Relaxed point defects in CuTaO3 (C2/m)

Each is one defect in a periodic cell, named by the atoms that it adds and removes. Nearby atoms may have rearranged, and its site needn't be the most stable one. Unless it was free, the lattice is the bulk crystal's, which may come from another functional.

O in place of one Ta atom (Cu16O49Ta15, charge -3, atomic moments summing to 1.9 μB), loosely relaxed in r2SCAN:
80
Lattice="0.0259 -8.5337 -6.7617 -0.0259 -8.5337 6.7617 -9.4973 0 -6.7638" pbc="T T T"
O -8.371 -8.569 -10.657
Ta -9.351 -10.195 -9.994
Ta -9.294 -6.903 -10.041
O -6.13 -7.091 -9.748
O -6.033 -10.017 -9.414
O -8.737 -10.12 -8.281
O -8.713 -6.937 -8.311
Cu -6.859 -12.705 -8.18
Cu -6.854 -4.317 -8.203
Cu -2.07 -8.572 -8.111
O -5.659 -7.587 -7.316
Cu -4.869 -5.826 -6.855
Cu -4.748 -11.413 -6.809
O -7.849 -12.7 -6.674
Cu -9.477 -9.875 -6.673
Cu -9.491 -7.185 -6.714
O -3.043 -8.622 -6.61
O -7.756 -4.284 -6.646
O -6.007 -8.569 -6.49
Cu -7.505 -8.483 -5.478
O -5.701 -14.088 -5.261
O -5.701 -11.306 -5.187
O -5.703 -5.729 -5.152
O -5.67 -2.929 -5.163
O -0.928 -10.006 -5.117
O -0.921 -7.128 -5.137
Ta -7.177 -12.772 -4.989
Ta -2.259 -8.562 -4.963
Ta -7.152 -4.259 -4.93
O -8.29 -14.114 -4.186
O -8.258 -11.376 -4.113
O -3.504 -9.845 -4.062
O -3.52 -7.229 -4.145
O -8.268 -5.686 -4.132
O -8.276 -2.95 -4.106
O -3.53 -12.694 -3.843
O -8.298 -8.534 -3.769
O -3.513 -4.381 -3.805
Ta -4.751 -11.059 -3.457
Ta -4.878 -14.54 -3.434
Ta -4.723 -6.021 -3.447
Ta -4.847 -2.54 -3.302
O -6.016 -12.768 -3.068
O -1.187 -8.536 -2.975
O -5.991 -4.318 -3.025
O -1.263 -5.693 -2.79
O -1.272 -14.188 -2.678
O -1.307 -11.409 -2.728
O -6.037 -9.911 -2.652
O -6.025 -7.161 -2.654
O -1.231 -2.916 -2.632
Ta -2.394 -12.748 -1.96
Ta -2.324 -4.398 -1.934
Ta -7.1 -8.53 -1.827
O -3.91 -14.199 -1.716
O -3.927 -11.421 -1.658
O -3.853 -5.735 -1.668
O -8.615 -9.912 -1.599
O -8.619 -7.144 -1.619
O -3.806 -2.941 -1.649
Cu -2.061 -8.556 -1.371
O -1.831 -12.763 -0.225
O -1.723 -4.464 -0.211
O -6.424 -8.522 -0.143
Cu -4.771 -5.519 -0.073
Cu -0.012 -15.756 0.017
Cu -4.784 -11.593 -0.014
Cu -0.009 -1.331 0.041
O -3.018 -8.599 0.138
Cu -2.708 -12.874 1.329
Cu -2.684 -4.268 1.302
Cu -7.401 -8.537 1.37
O -0.923 -9.929 1.679
O -0.914 -7.185 1.653
Ta -2.487 -8.553 1.874
O -3.546 -7.125 2.542
O -3.55 -9.926 2.642
Ta -0.03 -10.246 3.413
Ta -0.031 -6.833 3.387
O -1.271 -8.54 3.788

O in place of one Ta atom (Cu16O49Ta15, charge -4, atomic moments summing to 0.9 μB), loosely relaxed in r2SCAN:
80
Lattice="0.0259 -8.5337 -6.7617 -0.0259 -8.5337 6.7617 -9.4973 0 -6.7638" pbc="T T T"
O -8.382 -8.573 -10.657
Ta -9.359 -10.205 -9.994
Ta -9.298 -6.905 -10.04
O -6.141 -7.107 -9.785
O -6.051 -10.007 -9.442
O -8.744 -10.141 -8.289
O -8.712 -6.926 -8.323
Cu -6.863 -12.69 -8.172
Cu -6.847 -4.35 -8.186
Cu -2.078 -8.568 -8.127
O -5.616 -7.624 -7.308
Cu -4.897 -5.855 -6.88
Cu -4.776 -11.352 -6.814
O -7.86 -12.702 -6.669
Cu -9.444 -9.849 -6.661
Cu -9.438 -7.216 -6.702
O -3.001 -8.647 -6.604
O -7.789 -4.273 -6.648
O -5.914 -8.665 -6.46
Cu -7.36 -8.527 -5.384
O -5.7 -14.085 -5.263
O -5.71 -11.315 -5.17
O -5.674 -2.921 -5.169
O -0.935 -10.01 -5.116
O -0.929 -7.128 -5.139
O -5.706 -5.709 -5.144
Ta -7.178 -12.776 -4.987
Ta -2.266 -8.564 -4.946
Ta -7.147 -4.255 -4.945
O -8.294 -14.12 -4.197
O -8.265 -11.392 -4.098
O -3.525 -7.223 -4.138
O -8.267 -5.664 -4.119
O -8.274 -2.947 -4.113
O -3.513 -9.847 -4.048
O -3.541 -12.695 -3.848
O -8.298 -8.532 -3.757
O -3.516 -4.369 -3.811
Ta -4.733 -6.009 -3.458
Ta -4.881 -14.552 -3.43
Ta -4.758 -11.067 -3.45
Ta -4.852 -2.527 -3.307
O -6.019 -12.784 -3.059
O -1.189 -8.537 -2.974
O -5.992 -4.302 -3.015
O -1.265 -5.68 -2.79
O -1.267 -14.191 -2.684
O -1.315 -11.425 -2.742
O -6.04 -9.917 -2.635
O -6.023 -7.152 -2.641
O -1.238 -2.9 -2.635
Ta -2.4 -12.764 -1.956
Ta -2.33 -4.382 -1.942
Ta -7.105 -8.526 -1.83
O -3.898 -14.204 -1.73
O -3.924 -11.43 -1.657
O -3.861 -5.711 -1.672
O -3.817 -2.92 -1.651
O -8.622 -9.907 -1.597
O -8.624 -7.141 -1.619
Cu -2.069 -8.552 -1.37
O -1.812 -12.772 -0.229
O -1.74 -4.427 -0.216
O -6.442 -8.515 -0.14
Cu -4.78 -5.481 -0.08
Cu -0.019 -15.754 0.015
Cu -4.788 -11.638 -0.019
Cu -0.015 -1.332 0.043
O -3.043 -8.594 0.132
Cu -2.71 -12.868 1.32
Cu -2.7 -4.243 1.297
Cu -7.406 -8.534 1.378
O -0.915 -7.18 1.648
O -0.929 -9.928 1.678
Ta -2.482 -8.548 1.857
O -3.545 -7.121 2.532
O -3.555 -9.913 2.636
Ta -0.029 -10.237 3.403
Ta -0.025 -6.831 3.37
O -1.272 -8.533 3.782

Cu in place of one O atom (Cu17O47Ta16, charge +1), loosely relaxed in r2SCAN:
80
Lattice="0.0259 -8.5337 -6.7617 -0.0259 -8.5337 6.7617 -9.4973 0 -6.7638" pbc="T T T"
O -8.243 -8.537 -10.507
O -5.99 -9.875 -9.28
O -5.999 -7.182 -9.274
Ta -7.145 -8.535 -8.461
O -8.578 -9.923 -8.386
O -8.583 -7.149 -8.385
Cu -6.821 -12.81 -8.131
Cu -2.115 -8.539 -8.102
Cu -6.823 -4.255 -8.129
Cu -4.746 -11.443 -6.757
Cu -9.48 -9.876 -6.76
Cu -9.479 -7.212 -6.757
Cu -4.743 -5.613 -6.755
Cu -5.209 -8.556 -6.687
O -7.797 -12.81 -6.625
O -3.258 -8.545 -6.624
O -7.807 -4.258 -6.628
Cu -7.364 -8.557 -5.725
O -0.904 -9.925 -5.161
O -0.907 -7.152 -5.162
O -5.651 -14.227 -5.104
O -5.636 -11.432 -5.116
O -5.637 -5.643 -5.118
O -5.659 -2.848 -5.108
Ta -2.385 -8.537 -4.95
Ta -7.132 -4.266 -4.952
Ta -7.129 -12.811 -4.946
O -8.249 -14.197 -4.125
O -8.245 -11.441 -4.13
O -3.465 -9.919 -4.12
O -3.473 -7.164 -4.12
O -8.24 -5.646 -4.14
O -8.254 -2.892 -4.115
O -8.239 -8.538 -3.877
O -3.515 -12.839 -3.747
O -3.517 -4.234 -3.748
Ta -4.716 -11.115 -3.362
Ta -9.474 -10.225 -3.412
Ta 0.012 -10.248 -3.411
Ta -9.475 -6.849 -3.413
Ta 0.009 -6.825 -3.409
Ta -4.716 -5.957 -3.364
Ta -4.779 -14.533 -3.332
Ta -4.783 -2.539 -3.336
O -5.966 -12.812 -2.979
O -1.236 -8.536 -3.027
O -5.966 -4.259 -2.981
O -1.203 -14.191 -2.658
O -5.963 -9.918 -2.654
O -1.224 -11.413 -2.636
O -5.971 -7.138 -2.645
O -1.22 -5.644 -2.646
O -1.209 -2.87 -2.65
Ta -7.089 -8.535 -1.867
Ta -2.32 -12.834 -1.835
Ta -2.322 -4.234 -1.834
O -8.585 -9.913 -1.658
O -8.588 -7.157 -1.659
O -3.82 -14.222 -1.609
O -3.824 -11.431 -1.617
O -3.823 -5.637 -1.617
O -3.824 -2.845 -1.613
Cu -2.106 -8.535 -1.397
O -6.504 -8.537 -0.157
O -1.714 -12.831 -0.133
O -1.716 -4.237 -0.133
Cu -0.008 -15.759 -0.034
Cu -4.757 -11.48 0.016
Cu -4.751 -5.586 0.021
Cu -0.001 -1.315 -0.03
O -3.018 -8.534 0.149
Cu -2.67 -12.783 1.39
Cu -7.425 -8.537 1.388
Cu -2.667 -4.29 1.392
O -0.924 -9.926 1.619
O -0.927 -7.154 1.619
Ta -2.429 -8.539 1.858
O -3.546 -9.916 2.667
O -3.553 -7.176 2.681
O -1.239 -8.538 3.79

Cu in place of one O atom (Cu17O47Ta16, charge +3), loosely relaxed in r2SCAN:
80
Lattice="0.0259 -8.5337 -6.7617 -0.0259 -8.5337 6.7617 -9.4973 0 -6.7638" pbc="T T T"
O -5.994 -7.193 -9.477
O -5.962 -9.869 -9.416
O -8.512 -9.864 -8.554
O -8.527 -7.186 -8.562
Ta -6.979 -8.518 -8.481
Cu -6.836 -12.688 -8.118
Cu -2.127 -8.557 -8.147
Cu -6.832 -4.342 -8.118
Cu -9.388 -9.841 -6.824
O -6.292 -8.462 -6.817
Cu -9.41 -7.234 -6.838
Cu -4.75 -11.401 -6.701
Cu -4.78 -5.669 -6.712
O -7.768 -12.573 -6.587
O -3.13 -8.575 -6.632
O -7.76 -4.426 -6.584
Cu -7.375 -15.775 -5.408
Cu -7.368 -8.505 -5.353
Cu -2.678 -4.356 -5.353
Cu -7.353 -1.283 -5.415
O -5.717 -14.221 -5.155
O -5.671 -11.365 -5.054
O -0.999 -9.971 -5.093
O -1.004 -7.128 -5.104
O -5.686 -5.686 -5.057
O -5.716 -2.822 -5.14
Ta -2.47 -8.55 -4.959
Ta -7.142 -12.71 -4.897
Ta -7.15 -4.334 -4.887
O -8.204 -14.414 -4.309
O -8.19 -2.631 -4.288
O -8.344 -11.558 -3.97
O -3.515 -9.904 -4.006
O -3.53 -7.181 -4.035
O -8.365 -5.493 -3.985
O -3.56 -12.828 -3.737
O -8.228 -8.528 -3.704
O -3.567 -4.246 -3.737
Ta -4.729 -14.532 -3.432
Ta -0.134 -6.698 -3.368
Ta -4.731 -2.537 -3.408
Ta -4.761 -11.1 -3.264
Ta -0.133 -10.376 -3.348
Ta -4.753 -5.969 -3.285
O -5.991 -12.825 -2.978
O -1.015 -8.54 -3.029
O -5.993 -4.238 -2.976
O -1.343 -14.275 -2.652
O -1.209 -11.615 -2.602
O -1.227 -5.466 -2.637
O -1.328 -2.811 -2.633
O -6.004 -9.922 -2.462
O -6.013 -7.125 -2.467
Ta -7.175 -8.524 -1.765
Ta -2.426 -12.966 -1.718
Ta -2.419 -4.13 -1.711
O -3.909 -14.3 -1.606
O -3.792 -11.473 -1.569
O -8.668 -9.908 -1.593
O -8.675 -7.147 -1.601
O -3.79 -5.615 -1.579
O -3.886 -2.786 -1.595
Cu -1.931 -8.558 -1.41
O -1.684 -13.041 -0.074
O -1.664 -4.105 -0.072
Cu -0.166 -15.716 -0.015
Cu -4.738 -11.558 0.044
Cu -4.741 -5.508 0.028
Cu -0.159 -1.354 -0.005
O -2.952 -8.564 0.064
O -6.816 -8.524 0.094
Cu -2.693 -4.219 1.408
O -0.825 -9.916 1.596
O -0.836 -7.168 1.586
Ta -2.363 -8.545 1.774
O -3.502 -9.923 2.581
O -3.516 -7.164 2.561
Ta -0.052 -10.235 3.41
Ta -0.05 -6.836 3.393
O -1.271 -8.538 3.746

Cu in place of one O atom (Cu17O47Ta16, charge -1), loosely relaxed in r2SCAN:
80
Lattice="0.0259 -8.5337 -6.7617 -0.0259 -8.5337 6.7617 -9.4973 0 -6.7638" pbc="T T T"
O -8.284 -8.539 -10.517
Ta -9.47 -10.248 -10.163
O -5.985 -9.882 -9.303
O -5.987 -7.193 -9.271
O -8.538 -10.034 -8.441
Ta -7.196 -8.546 -8.365
O -8.552 -7.053 -8.443
Cu -6.827 -12.792 -8.133
Cu -2.07 -8.534 -8.096
Cu -6.827 -4.285 -8.127
Cu -4.811 -11.327 -6.774
Cu -5.094 -8.585 -6.847
Cu -4.771 -5.709 -6.767
Cu -9.32 -9.78 -6.703
Cu -9.306 -7.314 -6.69
O -7.816 -12.801 -6.634
O -3.185 -8.536 -6.614
O -7.834 -4.292 -6.64
Cu -7.34 -8.541 -5.79
O -0.918 -9.93 -5.157
O -0.921 -7.146 -5.156
O -5.668 -14.227 -5.117
O -5.659 -11.42 -5.103
O -5.647 -5.659 -5.112
O -5.683 -2.856 -5.135
Ta -7.128 -12.827 -4.958
Ta -7.127 -4.264 -4.971
Ta -2.369 -8.533 -4.923
O -8.279 -14.183 -4.157
O -8.282 -2.912 -4.162
O -8.241 -11.459 -4.115
O -3.477 -9.917 -4.106
O -3.481 -7.162 -4.1
O -8.227 -5.636 -4.12
O -8.214 -8.539 -3.819
O -3.521 -4.239 -3.754
O -3.518 -12.834 -3.745
Ta -4.719 -11.127 -3.364
Ta -9.455 -10.218 -3.43
Ta -9.46 -6.853 -3.423
Ta 0.007 -6.819 -3.378
Ta -4.719 -5.945 -3.358
Ta -4.81 -14.569 -3.313
Ta -4.814 -2.509 -3.334
O -5.973 -12.827 -2.978
O -1.231 -8.535 -3.005
O -5.979 -4.254 -2.989
O -1.248 -11.419 -2.653
O -1.189 -14.198 -2.647
O -5.963 -9.935 -2.626
O -5.967 -7.134 -2.625
O -1.248 -5.622 -2.649
O -1.204 -2.85 -2.642
Ta -2.321 -12.842 -1.866
Ta -7.096 -8.539 -1.875
Ta -2.336 -4.204 -1.864
O -3.821 -14.24 -1.612
O -3.84 -11.45 -1.614
O -8.597 -9.916 -1.643
O -8.597 -7.156 -1.641
O -3.844 -5.612 -1.612
O -3.846 -2.823 -1.614
Cu -2.076 -8.532 -1.373
O -1.748 -12.838 -0.147
O -6.549 -8.538 -0.149
O -1.764 -4.202 -0.145
Cu -0.014 -15.765 -0.019
Cu -4.755 -11.535 0.018
Cu -4.753 -5.531 0.028
Cu -0.016 -1.309 -0.022
O -3.004 -8.527 0.16
Cu -2.68 -12.785 1.386
Cu -7.455 -8.54 1.4
Cu -2.685 -4.277 1.391
O -0.924 -9.932 1.634
O -0.924 -7.14 1.638
Ta -2.411 -8.534 1.87
O -3.558 -9.907 2.655
O -3.558 -7.176 2.678
O -1.23 -8.535 3.79

Cu in place of one O atom (Cu17O47Ta16, charge -3), loosely relaxed in r2SCAN:
80
Lattice="0.0259 -8.5337 -6.7617 -0.0259 -8.5337 6.7617 -9.4973 0 -6.7638" pbc="T T T"
Cu -7.724 -8.427 -11.483
Ta -9.396 -9.948 -10.303
Ta -9.468 -7.004 -10.211
O -5.967 -7.126 -9.382
O -5.929 -9.905 -9.29
Ta -7.145 -8.501 -8.625
O -8.633 -9.853 -8.417
O -8.639 -7.107 -8.387
Cu -6.87 -12.753 -8.144
Cu -2.204 -8.5 -8.136
Cu -6.845 -4.251 -8.12
O -6.649 -8.455 -6.86
Cu -4.719 -5.566 -6.76
Cu -4.737 -11.564 -6.716
O -3.239 -8.5 -6.67
Cu -9.373 -15.782 -6.58
O -7.812 -12.767 -6.616
O -7.808 -4.22 -6.605
Cu -8.85 -1.144 -6.384
Cu -7.515 -8.493 -5.306
O -1.068 -9.923 -5.216
O -1.117 -7.07 -5.175
O -5.666 -5.599 -5.155
O -5.653 -14.192 -5.091
O -5.704 -11.408 -5.12
O -5.702 -2.774 -5.121
Ta -2.44 -8.544 -5.027
Ta -7.18 -12.845 -4.911
Ta -7.244 -4.249 -4.871
O -8.304 -14.222 -4.2
O -3.622 -9.876 -4.126
O -3.634 -7.226 -4.098
O -8.309 -5.685 -4.108
O -8.311 -2.922 -4.097
O -8.276 -11.471 -4.034
O -3.532 -12.746 -3.755
O -3.539 -4.297 -3.76
O -8.327 -8.545 -3.665
Ta -4.828 -11.035 -3.365
Ta -4.819 -6.019 -3.406
Ta -4.716 -14.48 -3.32
Ta -9.501 -10.277 -3.275
Ta -4.748 -2.585 -3.254
O -6.007 -12.804 -2.982
O -1.364 -8.511 -2.995
O -6.032 -4.233 -3.015
O -1.207 -11.289 -2.69
O -6.169 -7.129 -2.744
O -1.228 -14.12 -2.629
O -6.079 -9.873 -2.588
O -1.292 -5.764 -2.635
O -1.235 -2.947 -2.577
Ta -2.262 -12.603 -1.933
Ta -2.327 -4.429 -1.871
Ta -7.14 -8.479 -1.69
O -3.826 -14.131 -1.618
O -3.88 -11.348 -1.647
O -8.601 -9.923 -1.552
O -3.946 -5.708 -1.643
O -3.84 -2.933 -1.582
O -8.625 -7.097 -1.546
Cu -2.169 -8.575 -1.362
O -5.998 -8.144 -0.285
O -1.774 -12.6 -0.168
O -1.772 -4.479 -0.138
Cu -4.732 -11.53 0.01
Cu -0.05 -9.843 0
Cu -0.066 -7.192 0.012
Cu -4.853 -5.696 -0.007
O -3.033 -8.611 0.21
Cu -6.165 -9.664 0.782
Cu -2.706 -12.771 1.362
Cu -2.709 -4.299 1.378
O -0.896 -9.939 1.703
O -0.945 -7.158 1.687
Ta -2.397 -8.572 1.901
O -3.535 -9.947 2.701
O -3.527 -7.177 2.691
Ta -0.045 -6.843 3.453
O -1.268 -8.556 3.844

Cu in place of one O atom (Cu17O47Ta16, charge +2, atomic moments summing to 0.6 μB), relaxed in r2SCAN:
80
Lattice="0.0259 -8.5337 -6.7617 -0.0259 -8.5337 6.7617 -9.4973 0 -6.7638" pbc="T T T"
O -5.975 -7.162 -9.47
O -5.952 -9.893 -9.435
Ta -7.024 -8.523 -8.579
O -8.542 -9.881 -8.522
O -8.554 -7.171 -8.528
Cu -6.822 -12.696 -8.122
Cu -2.127 -8.55 -8.136
Cu -6.822 -4.35 -8.125
O -6.416 -8.488 -6.883
Cu -9.422 -9.838 -6.813
Cu -9.434 -7.228 -6.821
Cu -4.734 -11.421 -6.714
Cu -4.749 -5.645 -6.721
O -7.767 -12.593 -6.6
O -3.156 -8.562 -6.64
O -7.766 -4.438 -6.601
Cu -7.408 -8.513 -5.364
Cu -7.436 -15.863 -5.28
Cu -7.395 -1.21 -5.259
O -5.701 -14.218 -5.147
O -5.656 -11.369 -5.069
O -1.016 -9.959 -5.118
O -1.025 -7.123 -5.125
O -5.664 -5.692 -5.071
O -5.699 -2.84 -5.139
Ta -2.478 -8.543 -4.969
Ta -7.139 -12.72 -4.911
Ta -7.141 -4.339 -4.909
O -8.227 -14.331 -4.293
O -8.215 -2.731 -4.272
O -8.305 -11.506 -4
O -3.534 -9.895 -4.028
O -3.547 -7.186 -4.044
O -8.315 -5.557 -4.01
O -3.544 -12.804 -3.74
O -8.235 -8.531 -3.7
O -3.549 -4.268 -3.74
Ta -4.71 -14.515 -3.422
Ta -0.092 -10.309 -3.384
Ta -0.094 -6.76 -3.396
Ta -4.713 -2.556 -3.406
Ta -4.77 -11.087 -3.276
Ta -4.764 -5.982 -3.285
O -5.983 -12.815 -2.984
O -1.099 -8.538 -3.02
O -5.984 -4.251 -2.981
O -1.301 -14.235 -2.649
O -1.21 -11.538 -2.62
O -1.226 -5.537 -2.642
O -1.293 -2.843 -2.637
O -6.008 -9.917 -2.464
O -6.013 -7.136 -2.461
Ta -2.388 -12.901 -1.748
Ta -7.168 -8.53 -1.721
Ta -2.383 -4.182 -1.741
O -3.874 -14.257 -1.612
O -3.795 -11.444 -1.578
O -8.657 -9.914 -1.583
O -8.664 -7.148 -1.588
O -3.793 -5.634 -1.581
O -3.861 -2.823 -1.605
Cu -1.986 -8.544 -1.393
O -1.678 -12.953 -0.087
O -1.663 -4.16 -0.084
Cu -0.15 -15.722 -0.008
Cu -4.735 -11.539 0.037
Cu -4.736 -5.528 0.032
Cu -0.14 -1.346 0.001
O -3.009 -8.55 0.087
O -6.778 -8.536 0.107
Cu -2.687 -12.866 1.407
Cu -2.681 -4.222 1.406
O -0.846 -9.915 1.609
O -0.854 -7.163 1.604
Ta -2.366 -8.542 1.777
O -3.491 -9.925 2.598
O -3.5 -7.164 2.592
Ta -0.036 -10.23 3.412
Ta -0.036 -6.841 3.401
O -1.262 -8.539 3.767

Cu in place of one O atom (Cu17O47Ta16, charge -2, atomic moments summing to 0.7 μB), loosely relaxed in r2SCAN:
80
Lattice="0.0259 -8.5337 -6.7617 -0.0259 -8.5337 6.7617 -9.4973 0 -6.7638" pbc="T T T"
Cu -7.791 -8.429 -11.447
Ta -9.4 -10.043 -10.315
O -6.004 -7.137 -9.424
O -5.964 -9.891 -9.327
Ta -7.171 -8.499 -8.61
O -8.636 -9.853 -8.421
O -8.642 -7.085 -8.383
Cu -6.866 -12.759 -8.145
Cu -2.193 -8.496 -8.136
Cu -6.85 -4.247 -8.116
O -6.605 -8.442 -6.872
Cu -4.715 -5.58 -6.766
Cu -4.747 -11.538 -6.713
O -3.213 -8.507 -6.659
Cu -9.443 -15.779 -6.644
O -7.809 -12.748 -6.614
O -7.813 -4.239 -6.6
Cu -8.83 -1.186 -6.372
Cu -7.504 -8.5 -5.331
O -1.067 -9.951 -5.199
O -1.067 -7.088 -5.161
O -5.649 -5.614 -5.15
O -5.664 -14.175 -5.097
O -5.711 -11.392 -5.111
O -5.72 -2.789 -5.125
Ta -2.43 -8.558 -5.015
Ta -7.164 -12.816 -4.918
Ta -7.226 -4.299 -4.878
O -8.289 -14.231 -4.191
O -3.61 -9.87 -4.104
O -3.581 -7.211 -4.082
O -8.295 -5.727 -4.126
O -8.289 -11.483 -4.028
O -8.301 -2.994 -4.041
O -3.54 -4.276 -3.755
O -3.54 -12.754 -3.75
O -8.325 -8.552 -3.692
Ta -0.007 -6.901 -3.419
Ta -4.784 -6.012 -3.398
Ta -4.733 -14.493 -3.329
Ta -4.814 -11.047 -3.349
Ta -9.498 -10.26 -3.279
Ta -4.773 -2.573 -3.276
O -6.008 -12.801 -2.976
O -1.284 -8.508 -3.011
O -6.019 -4.245 -3.01
O -6.133 -7.14 -2.755
O -1.203 -11.329 -2.691
O -1.233 -14.139 -2.63
O -6.064 -9.883 -2.577
O -1.305 -5.706 -2.628
O -1.254 -2.899 -2.559
Ta -2.278 -12.64 -1.915
Ta -2.354 -4.351 -1.838
Ta -7.117 -8.474 -1.711
O -3.828 -14.153 -1.628
O -3.868 -11.36 -1.633
O -8.594 -9.902 -1.559
O -8.619 -7.11 -1.558
O -3.927 -5.681 -1.629
O -3.861 -2.904 -1.584
Cu -2.103 -8.556 -1.371
O -6.043 -8.138 -0.263
O -1.771 -12.645 -0.161
O -1.765 -4.409 -0.125
Cu -4.739 -11.53 0.015
Cu -0.047 -9.844 0.002
Cu -0.062 -7.193 0.019
Cu -4.852 -5.671 -0.005
O -3.018 -8.604 0.177
Cu -6.237 -9.684 0.779
Cu -2.706 -12.769 1.37
Cu -2.702 -4.278 1.395
O -0.903 -9.941 1.698
O -0.956 -7.158 1.68
Ta -2.408 -8.574 1.879
O -3.556 -9.944 2.679
O -3.544 -7.18 2.67
Ta -0.055 -6.856 3.444
O -1.275 -8.554 3.832

Cu in place of one Ta atom (Cu17O48Ta15, charge -4), loosely relaxed in r2SCAN:
80
Lattice="0.0259 -8.5337 -6.7617 -0.0259 -8.5337 6.7617 -9.4973 0 -6.7638" pbc="T T T"
O -8.132 -8.719 -10.469
Cu -9.468 -6.131 -10.138
O -5.964 -9.904 -9.427
O -5.912 -7.208 -9.412
Ta -7.212 -8.442 -8.557
O -8.601 -9.936 -8.347
Cu -6.805 -12.662 -8.151
O -8.382 -7.031 -8.188
Cu -6.875 -4.356 -8.169
Cu -2.075 -8.649 -8.105
O -6.39 -8.744 -6.922
Cu -4.733 -11.341 -6.764
Cu -4.736 -5.597 -6.763
O -7.782 -12.628 -6.659
Cu -9.49 -9.863 -6.723
Cu -9.476 -7.184 -6.732
O -3.087 -8.759 -6.605
O -7.808 -4.251 -6.638
Cu -7.447 -16.954 -5.353
Cu -2.666 -12.665 -5.374
Cu -7.403 -8.642 -5.423
O -1.105 -7.023 -5.341
O -0.87 -9.938 -5.179
O -5.691 -5.676 -5.155
O -5.683 -2.897 -5.162
O -5.526 -14.158 -5.124
O -5.623 -11.383 -5.114
Ta -7.169 -12.909 -4.95
Ta -2.259 -8.444 -4.976
Ta -7.204 -4.218 -4.926
O -8.091 -14.398 -4.492
O -8.265 -11.514 -4.063
O -3.511 -9.896 -4.092
O -3.568 -7.215 -4.121
O -8.259 -5.69 -4.129
O -8.354 -2.95 -4.149
O -8.274 -8.573 -3.782
O -3.516 -4.325 -3.768
O -3.485 -12.779 -3.727
Ta -4.704 -11.082 -3.429
Ta 0.013 -10.088 -3.379
Ta -4.753 -5.98 -3.437
Ta -4.745 -14.511 -3.33
Ta -4.794 -2.552 -3.334
O -1.348 -8.723 -3.061
O -5.985 -12.856 -2.996
O -6.014 -4.25 -3.036
O -6.033 -7.153 -2.673
O -1.236 -2.98 -2.704
O -1.24 -14.219 -2.633
O -1.144 -11.483 -2.61
O -5.973 -9.945 -2.574
O -1.397 -5.86 -2.289
Ta -7.096 -8.548 -1.864
Ta -2.295 -12.75 -1.831
Ta -2.327 -4.383 -1.818
O -3.871 -2.852 -1.652
O -3.807 -14.207 -1.61
O -3.814 -11.425 -1.601
O -8.595 -9.954 -1.649
O -8.609 -7.168 -1.647
O -3.965 -5.632 -1.642
Cu -2.057 -8.42 -1.415
O -1.687 -12.78 -0.121
O -6.546 -8.437 -0.143
O -1.717 -4.112 -0.106
Cu -0.041 -15.722 -0.037
Cu -4.761 -11.521 -0.001
Cu -4.76 -5.462 -0.003
Cu -0.006 -1.328 -0.04
O -2.98 -8.435 0.139
Cu -2.624 -12.893 1.407
O -0.93 -9.953 1.646
O -0.923 -7.165 1.645
Ta -2.432 -8.549 1.862
O -3.554 -9.951 2.564
O -3.497 -7.16 2.676
Ta -0.014 -10.311 3.381
Ta -0.017 -6.852 3.381
O -1.254 -8.577 3.779

Cu in place of one Ta atom (Cu17O48Ta15, charge -3, atomic moments summing to 1 μB), loosely relaxed in r2SCAN:
80
Lattice="0.0259 -8.5337 -6.7617 -0.0259 -8.5337 6.7617 -9.4973 0 -6.7638" pbc="T T T"
O -8.186 -8.698 -10.524
Cu -9.482 -6.768 -10.147
O -5.974 -9.867 -9.416
O -5.939 -7.163 -9.438
Ta -7.202 -8.433 -8.626
O -8.572 -9.952 -8.371
O -8.56 -7.074 -8.401
Cu -6.834 -4.308 -8.166
Cu -6.827 -12.715 -8.147
Cu -2.049 -8.545 -8.124
O -6.497 -8.511 -6.935
Cu -4.735 -11.447 -6.764
Cu -9.487 -9.846 -6.751
Cu -4.735 -5.593 -6.763
Cu -9.456 -15.709 -6.696
O -7.8 -4.274 -6.653
O -7.793 -12.778 -6.646
O -2.984 -8.517 -6.594
Cu -7.423 -8.545 -5.4
O -0.899 -9.959 -5.157
O -5.678 -2.878 -5.15
O -5.561 -14.172 -5.131
O -5.626 -11.383 -5.126
O -0.919 -7.083 -5.122
O -5.678 -5.671 -5.148
Ta -7.186 -12.903 -4.917
Ta -2.274 -8.443 -4.904
Ta -7.174 -4.24 -4.949
O -8.142 -14.263 -4.255
O -8.325 -2.951 -4.155
O -8.252 -11.447 -4.09
O -3.497 -9.885 -4.121
O -3.544 -7.181 -4.087
O -8.252 -5.676 -4.127
O -8.277 -8.547 -3.766
O -3.542 -4.283 -3.766
O -3.486 -12.772 -3.742
Ta -4.732 -14.495 -3.367
Ta -4.715 -11.071 -3.437
Ta -9.506 -10.278 -3.383
Ta 0.008 -10.178 -3.379
Ta -4.764 -5.964 -3.402
Ta -4.79 -2.536 -3.326
O -5.957 -12.815 -3
O -1.314 -8.724 -3
O -6.013 -4.239 -3.023
O -6.047 -7.135 -2.664
O -1.246 -2.903 -2.666
O -1.25 -14.208 -2.639
O -1.168 -11.493 -2.605
O -5.974 -9.911 -2.61
O -1.346 -5.727 -2.536
Ta -2.307 -4.374 -1.86
Ta -2.327 -12.775 -1.808
Ta -7.108 -8.539 -1.847
O -3.82 -14.204 -1.617
O -3.817 -11.408 -1.614
O -8.596 -9.936 -1.632
O -8.626 -7.156 -1.62
O -3.93 -5.643 -1.637
O -3.874 -2.857 -1.642
Cu -2.1 -8.538 -1.377
O -1.692 -12.813 -0.107
O -6.485 -8.471 -0.147
Cu -0.05 -7.172 -0.068
O -1.712 -4.269 -0.127
Cu -4.76 -11.499 -0.001
Cu -4.762 -5.524 -0.005
Cu -0.008 -1.312 -0.012
O -3.044 -8.476 0.151
Cu -2.663 -12.849 1.403
Cu -7.437 -8.528 1.379
Cu -2.674 -4.197 1.378
O -0.922 -9.94 1.633
O -0.903 -7.159 1.618
Ta -2.416 -8.545 1.85
O -3.543 -9.929 2.605
O -3.487 -7.152 2.671
Ta -0.017 -6.837 3.382
O -1.246 -8.55 3.765
